Relaxed surfaces of Ca2H2Te (I4/mmm)

Miller indices refer to the conventional cell with roughly a = 3.9 Å, c = 12.6 Å. A slab's termination, or an adsorbate's site, needn't be the most stable one. Unless it was free, the lattice is the bulk crystal's, which may come from another functional.

A (001) slab (12 Ca, 12 H and 6 Te atoms), relaxed in r2SCAN:
30
Lattice="5.595 0 0 0 5.595 0 0 0 33.1807" pbc="T T F"
Te 0 0 7.927
Ca 2.797 0 9.388
Ca 0 2.797 9.394
H 1.483 1.481 10.564
H 4.112 1.481 10.564
H 1.483 4.114 10.564
H 4.112 4.114 10.564
Ca 0 0 11.628
Ca 2.797 2.797 11.885
Te 2.797 0 13.575
Te 0 2.797 13.557
Ca 0 0 15.344
Ca 2.797 2.797 15.415
H 1.389 1.399 16.59
H 4.206 1.399 16.59
H 1.389 4.196 16.59
H 4.206 4.196 16.59
Ca 2.797 0 17.766
Ca 0 2.797 17.837
Te 0 0 19.624
Te 2.797 2.797 19.605
Ca 2.797 0 21.296
Ca 0 2.797 21.552
H 1.483 1.317 22.616
H 4.112 1.317 22.616
H 1.483 4.278 22.616
H 4.112 4.278 22.616
Ca 0 0 23.786
Ca 2.797 2.797 23.792
Te 0 2.797 25.254

A (001) slab (6 Ca, 6 H and 3 Te atoms), relaxed in r2SCAN with the first 7 atoms held:
15
Lattice="3.9562 0 0 0 3.9562 0 0 0 31.3659" pbc="T T F"
Te 0 0 11.749
Ca 1.978 1.978 13.564
H 1.978 0 14.776
H 0 1.978 14.776
Ca 0 0 15.988
Te 1.978 1.978 17.802
Ca 0 0 19.617
Ca 0 0 7.577
H 1.978 0 8.692
H 0 1.978 8.692
Ca 1.978 1.978 9.994
H 1.978 0 20.768
H 0 1.978 20.768
Ca 1.978 1.978 22.043
Te 0 0 23.86

A (103) slab (12 Ca, 12 H and 6 Te atoms), relaxed in r2SCAN:
30
Lattice="3.9562 0 0 -1.9781 8.4772 0 0 0 30.5584" pbc="T T F"
H 1.978 1.962 7.492
Te 1.978 5.748 8.192
Ca 0 8.218 8.221
Ca 0 3.002 8.332
H 0 0.714 8.905
H 0 7.859 10.418
Ca 0 5.596 10.87
Te 1.978 2.911 10.995
Ca 0 0.236 11.223
H 1.978 6.469 11.77
H 0 5.086 13.15
Ca 0 2.851 13.724
Te 1.978 0.183 13.885
Ca 1.978 5.959 14.002
H 1.978 3.709 14.566
H 0 2.336 15.993
Ca 0 0.086 16.556
Te 0 5.862 16.674
Ca 1.978 3.194 16.834
H 1.978 0.959 17.408
H 1.978 8.053 18.789
Ca 1.978 5.809 19.336
Te 0 3.134 19.564
Ca 1.978 0.448 19.689
H 0 6.663 20.14
H 1.978 5.331 21.654
Ca 1.978 3.042 22.226
Ca 0 6.304 22.337
Te 0 0.297 22.367
H 0 4.083 23.066
